Relaxed point defects in ZnAsCa2GaO3 (P4/nmm)

Each is one defect in a periodic cell, named by the atoms that it adds and removes. Nearby atoms may have rearranged, and its site needn't be the most stable one. Unless it was free, the lattice is the bulk crystal's, which may come from another functional.

One interstitial As atom (As17Ca32Ga16O48Zn16, charge -1), loosely relaxed in r2SCAN:
129
Lattice="7.6965 7.6965 0 -7.6965 7.6965 0 0 0 15.4923" pbc="T T T"
Zn -0.951 0.958 0.008
Zn 0.969 2.876 0
Zn -6.723 6.722 0.004
Zn -4.788 8.655 0.026
Zn 2.882 8.661 0.002
As -2.856 4.794 1.548
As 0.959 4.812 1.563
As -6.72 8.643 1.601
As -2.852 8.646 1.581
As 0.96 8.661 1.6
As 4.814 8.65 1.577
As -2.852 12.494 1.56
As 0.958 12.466 1.552
Ca -0.953 2.841 3.099
Ca -4.706 6.648 3.087
Ca -0.981 6.715 3.129
Ca 2.867 6.737 3.098
Ca -4.737 10.607 3.096
Ca -0.979 10.594 3.145
Ca 2.881 10.55 3.108
Ca -0.958 14.379 3.101
O -4.683 8.622 4.301
O 1.033 14.316 4.261
O 1.008 2.898 4.35
O -0.951 4.749 4.533
O 2.892 4.844 4.517
O 0.914 6.722 4.54
O 4.802 6.737 4.453
O 6.759 8.592 4.507
O -0.988 8.661 4.484
O 4.826 10.498 4.485
O 0.936 10.581 4.525
O 2.959 12.43 4.521
Ga -6.659 8.603 4.616
O 2.851 8.637 4.553
O -2.833 6.664 4.72
O -2.874 10.627 4.663
O -0.948 12.521 4.711
Ga 0.968 4.786 4.823
Ga -2.828 4.703 4.891
Ga 4.821 4.855 4.915
Ga -2.901 8.646 4.944
Ga 4.827 8.627 4.873
Ga 0.945 8.653 4.856
Ga 0.997 12.501 4.899
Ca 2.949 3.25 6.532
Ca -4.627 6.273 6.536
Ca -0.89 6.822 6.464
Ca 2.897 6.77 6.47
Ca -0.922 10.456 6.457
Ca 2.927 10.516 6.469
Ca -0.881 2.961 6.586
Ca 6.567 6.797 6.556
O 1.01 4.814 6.707
O 4.602 8.517 6.733
O 0.833 8.634 6.743
O -2.902 4.541 6.763
O 4.63 5.007 6.768
O -2.622 8.683 6.785
O 1.247 12.365 6.752
As -6.319 8.527 6.871
O -0.372 0.979 7.522
O -4.331 6.514 8.712
O -1.004 6.648 8.729
O 2.79 6.857 8.731
O 2.91 10.325 8.702
O -0.954 10.752 8.686
O -1.038 13.949 8.731
O -0.858 3.339 8.823
O 2.912 3.309 8.761
Ca 0.82 12.455 8.95
Ca -2.734 4.807 9.009
Ca 0.979 4.875 8.971
Ca -2.889 8.473 8.973
Ca 4.712 8.626 8.973
Ca 1.05 8.651 9.007
Ca -2.85 12.479 8.994
Ca 0.881 1.139 9.42
Ga -4.75 6.676 10.505
Ga -0.962 14.369 10.535
Ga -0.958 2.994 10.646
Ga 2.926 2.983 10.583
Ga -0.965 6.733 10.613
Ga 2.881 6.743 10.602
Ga -0.97 10.605 10.555
Ga 2.899 10.573 10.551
O -4.761 8.692 10.74
O -0.959 0.96 10.811
O -6.68 6.788 10.794
O -1.019 8.682 10.809
O 0.964 10.545 10.85
O -2.867 2.901 10.889
O 4.824 6.738 10.867
O 0.944 6.795 10.907
O -2.878 10.665 10.946
O 2.872 12.469 10.926
O 0.988 2.872 11.017
O -2.877 6.734 11.049
O 2.92 8.657 10.991
O -0.951 4.863 11.129
O 2.863 4.878 11.071
O -0.905 12.499 11.078
Ca -2.894 8.693 12.316
Ca 0.952 8.681 12.334
Ca 4.843 8.659 12.325
Ca 1.002 12.497 12.349
Ca -2.91 4.818 12.405
Ca 0.978 4.848 12.425
Ca 4.829 4.845 12.395
Ca -6.693 8.644 12.438
As -0.956 10.567 13.845
As -0.947 2.865 13.865
As -4.814 6.75 13.877
As -0.946 6.768 13.867
As 2.899 6.753 13.89
As -4.802 10.571 13.893
As 2.894 10.575 13.86
As -0.936 14.453 13.86
Zn -0.945 4.821 15.438
Zn -2.869 6.74 15.445
Zn 0.961 10.567 15.445
Zn 4.815 10.558 15.449
Zn -0.945 12.495 15.429
Zn 2.892 4.822 15.487
Zn 0.962 6.746 15.483
Zn 4.824 6.742 15.468
Zn -0.952 8.666 15.487
Zn -2.865 10.568 15.459
Zn 2.891 12.492 15.476

One interstitial As atom (As17Ca32Ga16O48Zn16, charge -3), loosely relaxed in r2SCAN:
129
Lattice="7.6965 7.6965 0 -7.6965 7.6965 0 0 0 15.4923" pbc="T T T"
Zn -0.945 0.962 0.01
Zn -2.885 2.894 0.002
Zn 0.975 2.883 0.014
Zn -4.81 4.829 0.028
Zn -0.961 4.811 0.042
Zn 2.886 4.794 0.03
Zn -6.722 6.738 0.01
Zn -2.899 6.738 0.01
Zn 0.962 6.726 0.003
Zn 4.81 6.726 0.001
Zn -4.81 8.658 0.002
Zn -0.979 8.658 0.011
Zn 2.886 8.658 0.013
Zn -2.9 10.579 0.016
Zn 0.961 10.59 0.001
Zn -0.963 12.507 0.041
As -2.892 4.822 1.64
As 0.969 4.798 1.643
As -6.709 8.658 1.627
As -2.911 8.655 1.628
As 0.954 8.658 1.593
As 4.818 8.656 1.593
As -2.893 12.497 1.643
As 0.968 12.517 1.638
Ca -0.946 2.884 3.1
Ca -0.979 6.728 3.101
Ca 2.886 6.698 3.101
Ca -0.977 10.577 3.099
Ca 2.885 10.613 3.092
Ca -0.946 14.428 3.099
Ca -4.81 10.526 3.247
Ca -4.81 6.796 3.25
O -0.898 8.647 4.321
O 6.67 8.652 4.323
O 2.886 8.656 4.396
O -2.895 2.894 4.518
O -0.967 4.812 4.547
O 0.977 6.72 4.535
O 4.797 6.721 4.545
O 0.969 10.59 4.529
O -0.957 12.507 4.536
O 0.943 2.882 4.649
O -4.812 4.815 4.568
O 2.888 4.8 4.598
O -2.866 10.576 4.642
O -2.877 6.738 4.67
O -4.81 8.667 4.711
O 0.95 14.436 4.66
Ga 0.976 8.663 4.791
Ga 4.795 8.662 4.791
Ga -2.87 4.801 4.905
Ga 0.938 4.812 4.909
Ga -2.862 12.507 4.905
Ga 0.943 12.5 4.9
Ga 0.904 0.963 5.054
Ga -2.828 8.659 5.056
Ca -1.144 2.896 6.471
Ca -0.745 6.777 6.464
Ca 6.536 6.759 6.465
Ca 2.883 6.853 6.49
Ca 2.891 10.486 6.503
Ca -0.8 10.611 6.474
Ca 2.888 3.301 6.578
Ca -4.814 6.3 6.578
O 0.106 0.974 6.71
O 1.165 8.639 6.678
O -2.029 8.677 6.71
O 4.607 8.651 6.678
O -2.91 4.626 6.766
O 0.932 4.943 6.773
O 4.859 4.924 6.771
O 0.964 12.345 6.764
As -4.814 8.647 8.133
O -1.299 2.763 8.716
O 2.888 3.892 8.67
O -4.81 5.725 8.677
O -0.626 6.865 8.713
O 6.395 6.865 8.713
O -0.621 10.462 8.717
O 2.889 6.962 8.811
O 2.884 10.357 8.82
Ca 0.275 0.964 8.893
Ca -2.198 8.663 8.892
Ca 1.096 8.661 8.997
Ca 4.676 8.662 8.996
Ca -2.991 4.582 9.08
Ca 1.064 5.033 9.08
Ca 4.71 5.03 9.081
Ca 1.062 12.285 9.081
Ga -4.809 7.06 10.016
Ga -4.809 10.246 10.003
Ga -0.988 2.894 10.571
Ga -0.934 6.729 10.568
Ga 6.705 6.729 10.568
Ga -0.935 10.591 10.571
O 0.958 2.879 10.658
O -2.876 6.735 10.665
Ga 2.886 6.79 10.729
Ga 2.886 10.532 10.738
O -2.881 10.577 10.659
O 0.951 14.433 10.663
O -0.956 4.81 10.872
O -0.967 12.507 10.873
O -2.861 2.863 11.034
O 0.937 6.765 11.03
O 4.835 6.766 11.032
O -0.955 8.661 11
O 6.728 8.661 11
O 0.937 10.559 11.036
O 2.886 4.969 11.096
O 2.886 8.66 11.142
O 2.885 12.356 11.104
O -4.81 8.655 11.202
Ca 1.019 4.74 12.301
Ca -2.939 4.884 12.303
Ca -6.716 8.66 12.279
Ca -2.904 8.659 12.278
Ca -2.944 12.437 12.301
Ca 1.014 12.58 12.304
Ca 0.912 8.659 12.44
Ca 4.86 8.66 12.439
As -0.939 2.909 13.909
As -4.81 6.738 13.904
As -0.983 6.714 13.908
As 2.885 6.719 13.932
As -4.811 10.58 13.907
As -0.987 10.604 13.909
As 2.886 10.598 13.932
As -0.942 14.41 13.907

One interstitial Ca atom (As16Ca33Ga16O48Zn16, charge +2), relaxed in r2SCAN:
129
Lattice="7.6965 7.6965 0 -7.6965 7.6965 0 0 0 15.4923" pbc="T T T"
Zn -0.943 0.962 0.011
Zn -4.81 4.828 0.006
Zn -0.963 4.81 0.004
Zn 2.886 4.792 0.006
Zn -4.81 8.659 0.002
Zn -0.981 8.659 0.01
Zn 2.887 8.658 0.002
Zn -0.961 12.507 0.005
As -2.88 4.814 1.6
As 0.954 4.805 1.6
As -6.687 8.659 1.641
As -2.932 8.66 1.64
As 0.941 8.658 1.589
As 4.833 8.658 1.589
As -2.879 12.501 1.6
As 0.956 12.513 1.601
Ca 2.885 6.77 3.05
Ca 2.886 10.545 3.05
Ca -0.879 2.847 3.131
Ca 2.885 2.969 3.084
Ca -4.809 6.652 3.086
Ca -1.045 6.772 3.132
Ca -1.045 10.546 3.132
Ca -0.879 14.468 3.132
O -2.835 2.834 4.457
O 2.884 4.925 4.486
O 0.908 6.784 4.459
O 4.861 6.783 4.454
O 0.911 10.532 4.455
O 2.887 12.392 4.485
O -0.902 0.961 4.633
O -0.962 4.807 4.559
O -1.023 8.66 4.631
O 2.885 8.657 4.567
O -0.962 12.506 4.567
O 1.059 2.901 4.658
O -6.638 6.717 4.661
O -2.981 6.717 4.66
O -2.985 10.6 4.659
Ga -2.845 4.726 4.842
Ga 0.92 4.893 4.843
Ga 4.85 4.892 4.844
Ga 0.956 8.658 4.828
Ga 4.815 8.657 4.828
Ga 0.922 12.423 4.844
Ga -6.722 8.658 5.12
Ga -2.899 8.659 5.12
O -4.81 8.658 5.38
Ca 2.884 3.456 6.286
Ca -4.808 6.163 6.286
Ca -1.117 2.778 6.516
Ca -0.805 6.842 6.516
Ca 2.886 6.845 6.451
Ca 6.575 6.841 6.516
Ca -0.802 10.475 6.517
Ca 2.887 10.473 6.452
O -2.981 4.56 6.716
O 1.053 5.056 6.717
O 4.711 5.063 6.716
O 0.987 8.66 6.734
O 4.782 8.654 6.733
O 1.061 12.253 6.717
O 0.653 0.966 6.986
O -2.576 8.658 6.986
Ca -4.81 8.658 7.745
O 2.889 3.198 8.502
O -4.81 6.424 8.502
O -1.214 2.788 8.771
O -0.713 6.833 8.771
O 2.884 6.76 8.754
O 6.489 6.829 8.771
O -0.714 10.489 8.771
O 2.89 10.555 8.754
Ca -2.995 4.649 8.97
Ca 1.07 4.972 8.971
Ca 4.7 4.97 8.97
Ca 1.069 8.658 9.036
Ca 4.701 8.658 9.036
Ca 1.071 12.349 8.971
Ca 0.392 0.962 9.202
Ca -2.317 8.662 9.202
O -4.816 8.66 10.111
Ga -4.809 6.747 10.368
Ga -4.81 10.572 10.368
Ga -1.044 2.927 10.644
Ga -0.882 6.695 10.644
Ga 6.653 6.693 10.644
Ga -0.88 10.625 10.644
Ga 2.885 6.73 10.659
Ga 2.887 10.587 10.659
O 0.945 2.794 10.825
O -6.749 6.827 10.826
O -2.872 6.837 10.827
O -2.871 10.485 10.827
O -0.967 4.812 10.927
O 2.887 4.752 10.861
O -4.806 4.87 10.859
O 2.884 8.658 10.925
O -0.964 12.507 10.933
O 1.01 6.682 11.026
O 4.76 6.686 11.024
O -0.848 8.66 11.006
O 6.625 8.658 11.007
O 1.012 10.636 11.025
O 4.761 10.63 11.029
Ca 0.881 0.962 12.402
Ca 0.998 4.73 12.356
Ca -2.924 4.89 12.356
Ca -2.803 8.66 12.406
Ca 0.999 8.659 12.438
Ca 4.774 8.658 12.438
Ca -2.924 12.427 12.357
Ca 1.001 12.588 12.356
As -0.959 2.892 13.892
As -0.967 6.728 13.892
As 2.886 6.705 13.899
As -4.809 6.774 13.856
As -4.812 10.544 13.856
As -0.965 10.589 13.892
As 2.885 10.61 13.9
As -0.958 14.425 13.892
Zn -2.886 2.887 15.487
Zn 0.968 2.88 15.488
Zn -6.727 6.741 15.488
Zn -2.893 6.741 15.489
Zn 0.961 6.732 15.487
Zn 4.812 6.732 15.487
Zn -2.893 10.576 15.487
Zn 0.961 10.584 15.488

One interstitial Zn atom (As16Ca32Ga16O48Zn17, charge +2), loosely relaxed in r2SCAN:
129
Lattice="7.6965 7.6965 0 -7.6965 7.6965 0 0 0 15.4923" pbc="T T T"
Zn -4.815 4.815 0.025
Zn 2.881 4.801 0.014
Zn -4.812 8.654 0.001
Zn 2.884 8.656 0.003
Zn -0.966 12.502 0.002
As 0.945 0.947 1.582
As -2.877 4.789 1.604
As 0.943 4.823 1.595
As 0.928 8.644 1.578
As -2.878 8.665 1.583
As 4.837 8.668 1.577
As -2.881 12.49 1.612
As 0.943 12.509 1.621
Ca -0.923 2.856 3.108
Ca 2.869 2.885 3.081
Ca -4.815 6.742 3.095
Ca -1.006 6.755 3.115
Ca 2.875 6.762 3.07
Ca 2.881 10.542 3.071
Ca -1.033 10.562 3.132
Ca -0.919 14.441 3.136
O 2.865 4.838 4.526
O 4.806 6.755 4.462
O -4.812 8.72 4.505
O 0.869 10.556 4.469
O -2.776 2.832 4.605
O 0.943 2.913 4.576
O -0.965 4.852 4.557
O -2.97 6.694 4.567
O 0.954 6.772 4.595
O 2.879 8.698 4.557
O 2.908 12.365 4.574
O -6.608 6.704 4.732
O -1.04 8.613 4.728
O 6.809 8.575 4.748
O -0.965 12.559 4.686
O -2.887 10.599 4.768
Ga -2.858 4.746 4.857
Ga 0.932 4.859 4.859
Ga 4.796 4.852 4.891
Ga 4.811 8.64 4.907
Ga 0.942 8.663 4.902
Ga 0.961 12.456 4.897
Ga -2.966 8.631 4.997
Ga -6.664 8.661 4.999
Ca 2.8 3.305 6.349
Ca -0.898 2.926 6.443
Ca -4.738 6.259 6.372
Ca -0.768 10.585 6.439
Ca -1.047 6.674 6.452
Ca 6.491 6.716 6.453
Ca 2.908 6.816 6.467
Ca 2.828 10.477 6.464
O -2.842 4.836 6.764
O 0.94 4.775 6.761
O 4.656 5.03 6.772
O 4.714 8.465 6.769
O 1.027 8.832 6.766
O 1.087 12.285 6.776
O 1.134 1.237 6.878
O -3.057 8.364 6.877
Zn -4.811 8.643 7.74
O -5.093 6.886 8.588
O -4.524 10.401 8.582
O -1.184 2.731 8.686
O 2.693 6.804 8.698
O -0.745 6.865 8.691
O 3.059 10.509 8.696
O -1 10.611 8.703
O -0.946 14.391 8.708
Ca -2.881 4.586 9.019
Ca 0.952 5.017 9.015
Ca 1.047 8.615 8.997
Ca 4.702 8.69 8.998
Ca -2.85 12.423 9.016
Ca 0.898 12.568 9.016
Ca 0.496 0.872 9.096
Ca -2.434 8.729 9.1
Ga -4.828 6.799 10.47
Ga -4.801 10.497 10.464
Ga -1.012 2.872 10.567
Ga -0.918 6.732 10.571
Ga 2.867 6.719 10.562
Ga 6.668 6.698 10.614
Ga -0.913 10.605 10.613
Ga 2.889 10.591 10.56
O 0.934 2.822 10.708
O 2.87 4.725 10.731
O -4.789 4.879 10.745
O -2.863 6.795 10.718
O -0.972 4.801 10.778
O 4.756 6.68 10.865
O 6.653 8.631 10.922
O -0.875 8.673 10.913
O 2.87 8.657 10.901
O -2.859 10.533 10.891
O 0.999 10.647 10.859
O -0.981 12.5 10.908
O 0.922 14.447 10.888
O -2.915 2.916 10.989
O 0.981 6.677 11
O -4.825 8.648 10.956
Ca 0.973 4.744 12.325
Ca -2.908 4.855 12.325
Ca -2.924 12.459 12.346
Ca 0.986 12.543 12.349
Ca -6.737 8.644 12.366
Ca -2.899 8.654 12.366
Ca 0.992 8.654 12.39
Ca 4.77 8.651 12.387
As -0.959 2.896 13.843
As -0.978 6.713 13.846
As 2.87 2.885 13.873
As -4.807 6.725 13.881
As 2.892 6.707 13.877
As -0.949 10.594 13.856
As 2.867 10.601 13.881
As -0.985 14.407 13.858
Zn -2.886 2.889 15.443
Zn 0.955 6.727 15.439
Zn -0.97 8.657 15.44
Zn 6.736 8.654 15.437
Zn -2.881 10.589 15.448
Zn 0.95 2.89 15.481
Zn -0.966 4.805 15.481
Zn -2.879 6.723 15.487
Zn 4.81 6.726 15.488
Zn 0.954 10.587 15.488
Zn 0.947 14.414 15.455

One interstitial Ga atom (As16Ca32Ga17O48Zn16, charge +3), relaxed in r2SCAN:
129
Lattice="7.6965 7.6965 0 -7.6965 7.6965 0 0 0 15.4923" pbc="T T T"
Zn -4.795 4.833 0.043
Zn 2.831 4.788 0.016
Zn -0.96 4.852 0.041
Zn 0.969 6.762 0.045
Zn -2.908 10.545 0.007
Zn -2.834 6.702 0.061
Zn -0.947 8.667 0.067
Ga 6.907 6.907 1.037
As 4.97 8.531 1.548
As -6.662 8.627 1.456
As -2.911 4.733 1.646
As 0.945 4.817 1.638
As 4.793 4.825 1.591
As -2.899 8.637 1.635
As 1.046 8.739 1.641
As 0.821 12.677 1.565
Ca -0.947 2.865 3.194
Ca -4.813 6.738 3.226
Ca -0.947 6.738 3.185
Ca 2.893 6.74 3.233
Ca -4.798 10.571 3.201
Ca -0.974 10.576 3.216
Ca 2.886 10.586 3.234
Ca -1.017 14.304 3.665
O -4.796 4.807 4.515
O 2.875 4.792 4.504
O -0.955 8.656 4.512
O -2.87 2.883 4.576
O 0.961 2.865 4.567
O -0.95 4.811 4.638
O -2.883 6.733 4.598
O 0.982 6.739 4.621
O 6.733 8.651 4.578
O -2.878 10.579 4.607
O 0.943 10.604 4.594
O -4.815 8.656 4.7
O 2.897 8.694 4.698
O -6.71 6.717 4.753
O 4.743 6.724 4.811
Ga -2.866 4.809 4.934
Ga 0.961 4.796 4.93
Ga 0.972 0.978 5.014
Ga -2.882 8.652 4.969
Ga 0.968 8.668 4.968
Ga 4.801 8.694 5.034
O -0.978 12.483 5.008
Ga 4.748 4.754 5.108
Ga 1.003 12.473 5.092
Ca -0.947 2.864 6.543
Ca -4.734 6.587 6.535
Ca 2.812 6.576 6.54
Ca -0.945 6.832 6.506
Ca -0.962 10.404 6.536
Ca 2.796 2.964 6.558
Ca 6.741 6.993 6.634
Ca 2.978 10.696 6.563
O -3.008 4.797 6.798
O 1.096 4.768 6.794
O -2.661 8.62 6.814
O 0.743 8.646 6.811
O 0.747 1.064 6.854
O 4.39 4.731 6.908
O 5.051 8.78 6.866
O 1.364 12.457 6.894
O -0.941 3.138 8.733
O -0.92 6.521 8.7
O -4.805 6.989 8.711
O 2.888 6.994 8.715
O -4.825 10.331 8.731
O 2.902 10.336 8.727
O -0.946 10.834 8.712
O -0.955 14.191 8.735
Ca -2.714 4.827 9.017
Ca 0.839 4.816 9.019
Ca -6.585 8.681 9.044
Ca -3.015 8.668 9.014
Ca 1.096 8.67 9.01
Ca 4.674 8.691 9.049
Ca -2.767 12.497 9.041
Ca 0.86 12.504 9.035
Ga -0.938 6.755 10.543
Ga -0.945 2.9 10.572
Ga -4.793 6.746 10.555
Ga 2.893 6.758 10.56
Ga -4.8 10.589 10.567
Ga -0.949 10.601 10.558
Ga 2.899 10.593 10.561
Ga -0.951 14.434 10.575
O -0.948 0.968 10.835
O -4.797 4.819 10.802
O 2.896 4.824 10.796
O -0.945 8.678 10.813
O -2.872 2.896 10.906
O 0.976 2.895 10.917
O -6.722 6.743 10.927
O -2.862 6.747 10.865
O 4.819 6.749 10.927
O 0.978 6.759 10.913
O -2.876 10.599 10.892
O 0.975 10.601 10.91
O -0.938 4.835 10.997
O -4.79 8.664 11.023
O 2.899 8.679 11.031
O -0.955 12.521 11.049
Ca -2.867 4.826 12.283
Ca 0.986 4.843 12.306
Ca 4.782 4.803 12.311
Ca -6.702 8.69 12.304
Ca -2.844 8.67 12.3
Ca 0.964 8.675 12.323
Ca 4.811 8.687 12.316
Ca 1.001 12.499 12.31
As -0.962 3.045 13.761
As -4.604 6.694 13.774
As 2.81 6.733 13.835
As 6.746 6.764 13.847
As -0.974 10.527 13.848
As 2.898 2.907 13.874
As -0.935 6.777 13.939
As 2.883 10.605 13.951
Zn -6.484 6.763 15.108
Zn -0.931 1.214 15.167
Zn 4.638 6.647 15.332
Zn -1.07 12.368 15.337
Zn -2.851 2.925 15.441
Zn 0.96 2.964 15.428
Zn -4.698 8.647 15.384
Zn 2.9 8.644 15.483
Zn 0.932 10.597 15.471

One interstitial Ga atom (As16Ca32Ga17O48Zn16, charge +1), loosely relaxed in r2SCAN:
129
Lattice="7.6965 7.6965 0 -7.6965 7.6965 0 0 0 15.4923" pbc="T T T"
Zn -0.936 0.958 0.001
Zn -4.809 4.815 0.006
Zn 2.887 4.798 0.001
Zn -6.726 6.743 0
Zn -2.894 6.744 0
Zn -0.986 8.655 0.001
As -2.87 4.814 1.597
As 0.945 4.836 1.589
As 4.832 4.836 1.59
As -6.676 8.677 1.635
As -2.94 8.679 1.634
As 0.944 8.668 1.573
As 4.835 8.669 1.575
As 0.951 12.513 1.599
Ca 2.893 3.018 3.021
Ca 2.889 6.791 3.041
Ca -0.911 2.885 3.111
Ca -4.804 6.659 3.075
Ca -1.032 6.808 3.107
Ca -1.005 10.585 3.108
Ca 2.889 10.59 3.068
Ca -0.881 14.507 3.113
O 2.892 4.924 4.449
O -2.853 2.893 4.49
O 0.93 6.794 4.471
O 4.852 6.798 4.468
O -0.978 8.693 4.518
O 2.889 8.685 4.516
O 0.938 10.594 4.489
O 2.892 12.469 4.523
O -0.931 0.996 4.557
O 1.056 2.917 4.576
O -0.977 4.863 4.551
O -6.594 6.814 4.649
O -3.012 6.809 4.644
O -2.964 10.616 4.587
O -0.936 12.571 4.558
Ga 0.921 4.901 4.812
Ga 4.861 4.904 4.812
Ga 0.963 8.692 4.809
Ga 4.813 8.693 4.815
Ga -2.865 4.799 4.865
Ga 0.953 12.496 4.869
Ga 0.96 1.018 5.104
Ga -2.865 8.71 5.115
O -4.802 8.819 5.598
Ca 2.898 3.498 6.262
Ca 2.885 6.862 6.439
Ca -1.144 2.818 6.507
Ca -4.793 6.249 6.463
Ca 6.561 6.85 6.489
Ca -0.781 6.853 6.486
Ca -0.771 10.507 6.5
Ca 2.887 10.518 6.471
O -2.945 4.637 6.732
O 1.064 5.018 6.692
O 4.714 5.027 6.695
O 1.045 8.676 6.71
O 4.738 8.672 6.715
O 1.038 12.336 6.733
O 0.496 1.041 6.914
O -2.331 8.705 6.891
Ga -4.894 8.794 7.657
O 2.861 3.063 8.477
O -1.215 2.776 8.748
O -4.804 6.055 8.674
O -0.695 6.79 8.733
O 2.883 6.758 8.725
O 6.468 6.8 8.739
O -0.716 10.493 8.735
O 2.89 10.51 8.77
Ca -2.975 4.643 9.012
Ca 1.03 4.931 8.964
Ca 4.736 4.93 8.97
Ca 1.05 8.669 9.015
Ca 4.701 8.669 9.019
Ca 1.052 12.341 9.009
Ca 0.413 0.905 9.118
Ca -2.394 8.602 9.081
Ga -4.814 6.682 10.418
Ga -4.822 10.48 10.372
Ga -1.021 2.885 10.614
Ga -0.895 6.677 10.603
Ga 2.879 6.707 10.616
Ga 6.654 6.672 10.616
Ga -0.916 10.579 10.597
O 0.94 2.782 10.745
O -2.882 10.488 10.725
Ga 2.882 10.581 10.675
O 2.876 4.704 10.798
O -2.842 6.727 10.762
O -4.814 8.587 10.846
O 0.909 14.423 10.762
O -0.93 4.777 10.909
O 2.882 8.641 10.922
O -1.004 12.471 10.916
O 1.005 6.669 11.005
O 4.753 6.661 11.004
O -0.895 8.631 10.952
O 6.651 8.625 10.974
O 0.98 10.597 11.002
O 4.783 10.597 11.012
O -4.814 4.813 11.064
Ca 1.003 4.71 12.321
Ca -6.718 8.61 12.309
Ca -2.908 8.614 12.295
Ca -2.941 12.402 12.32
Ca -2.891 4.843 12.373
Ca 0.973 8.639 12.401
Ca 4.785 8.636 12.408
Ca 0.96 12.534 12.373
As -0.937 2.873 13.879
As -4.811 6.736 13.878
As -0.982 6.727 13.877
As 2.885 6.697 13.879
As -4.812 10.553 13.868
As -0.989 10.57 13.878
As 2.885 10.582 13.904
As -0.945 14.422 13.88
Zn 0.957 6.741 15.449
Zn -2.877 2.887 15.468
Zn 0.971 2.888 15.488
Zn -0.962 4.807 15.472
Zn 4.814 6.741 15.452
Zn -4.809 8.648 15.469
Zn 2.887 8.653 15.489
Zn -2.896 10.584 15.486
Zn 0.953 10.583 15.469
Zn -0.96 12.503 15.474

One interstitial Ga atom (As16Ca32Ga17O48Zn16, charge +2, atomic moments summing to 0.6 μB), loosely relaxed in r2SCAN:
129
Lattice="7.6965 7.6965 0 -7.6965 7.6965 0 0 0 15.4923" pbc="T T T"
Zn -4.78 4.814 0.013
Zn 2.871 4.801 0.031
Zn -0.947 4.853 0.024
Zn -2.855 6.729 0.032
Zn 0.965 6.742 0.026
Zn -0.956 8.658 0.067
Ga 6.842 6.919 1.111
As -6.697 8.662 1.487
As 4.836 8.651 1.521
As -2.881 4.8 1.623
As 0.965 4.799 1.623
As -2.928 8.661 1.62
As 1.025 8.677 1.624
As -2.854 12.524 1.6
As 0.926 12.564 1.562
Ca -0.957 2.859 3.161
Ca -4.819 6.729 3.205
Ca -0.947 6.733 3.158
Ca 2.905 6.734 3.212
Ca -0.96 10.546 3.176
Ca -4.795 10.574 3.183
Ca 2.886 10.586 3.187
Ca -0.999 14.265 3.683
O -4.791 4.796 4.508
O 2.877 4.784 4.499
O -0.952 8.638 4.499
O -2.863 2.886 4.571
O 0.952 2.867 4.56
O -0.949 4.818 4.634
O -2.891 6.732 4.593
O 0.993 6.734 4.616
O 6.733 8.64 4.558
O -2.859 10.575 4.6
O 0.936 10.595 4.591
O -4.814 8.664 4.71
O 2.899 8.694 4.705
O -6.695 6.71 4.776
O 4.746 6.716 4.823
Ga -2.864 4.807 4.926
Ga 0.96 4.794 4.924
Ga 0.971 0.978 5.007
Ga -2.88 8.649 4.965
Ga 0.971 8.663 4.966
Ga 4.804 8.694 5.023
Ga -2.945 12.439 5.12
O -0.97 12.484 5.078
Ga 1.016 12.457 5.106
Ca -0.947 2.863 6.534
Ca -4.727 6.573 6.529
Ca 2.813 6.559 6.534
Ca -0.946 6.837 6.498
Ca -0.958 10.391 6.532
Ca 2.775 2.964 6.559
Ca 6.738 7.009 6.632
Ca 3.002 10.692 6.558
O -3.004 4.793 6.796
O 1.099 4.764 6.792
O -2.644 8.617 6.814
O 0.731 8.635 6.812
O 0.731 1.075 6.85
O 4.359 4.711 6.916
O 5.062 8.793 6.861
O 1.408 12.437 6.904
O -0.94 3.154 8.733
O -0.922 6.503 8.698
O -4.812 7.01 8.708
O 2.893 7.01 8.712
O -4.83 10.315 8.733
O 2.908 10.322 8.729
O -0.946 10.849 8.711
O -0.954 14.177 8.731
Ca -2.706 4.828 9.025
Ca 0.831 4.816 9.025
Ca -6.582 8.686 9.049
Ca -3.028 8.669 9.017
Ca 1.112 8.672 9.012
Ca -2.758 12.492 9.046
Ca 0.856 12.499 9.04
Ca 4.667 8.693 9.054
Ga -0.94 6.755 10.544
Ga -0.946 2.903 10.575
Ga 2.895 2.894 10.573
Ga -4.798 6.752 10.556
Ga 2.896 6.756 10.56
Ga -0.948 10.601 10.56
Ga 2.899 10.594 10.568
Ga -0.952 14.434 10.573
O -0.952 0.969 10.819
O -4.799 4.826 10.783
O 2.897 4.825 10.78
O -0.947 8.677 10.8
O -2.872 2.903 10.901
O 0.974 2.897 10.919
O -6.726 6.748 10.925
O 4.821 6.747 10.925
O -2.866 6.752 10.862
O 0.977 6.758 10.903
O -2.875 10.601 10.885
O 0.975 10.602 10.901
O -0.943 4.838 11.006
O -4.795 8.668 11.033
O 2.901 8.675 11.033
O -0.952 12.521 11.055
Ca 0.985 0.989 12.332
Ca -2.872 4.837 12.307
Ca 0.981 4.843 12.322
Ca 4.799 4.811 12.333
Ca -2.85 8.671 12.318
Ca 0.964 8.672 12.333
Ca 4.811 8.687 12.335
Ca 0.995 12.506 12.331
As -0.961 3.043 13.767
As -4.656 6.711 13.781
As 2.819 6.718 13.829
As 2.912 2.922 13.861
As -0.948 6.775 13.914
As 6.742 6.773 13.898
As -0.959 10.518 13.85
As 2.88 10.617 13.871
Zn -6.507 6.721 15.229
Zn -0.977 1.241 15.252
Zn -2.898 2.966 15.431
Zn 0.981 2.96 15.413
Zn 4.642 6.697 15.359
Zn -4.735 8.665 15.386
Zn 2.871 8.67 15.429
Zn -0.989 12.364 15.376
Zn -2.892 10.566 15.488
Zn 0.97 10.569 15.475
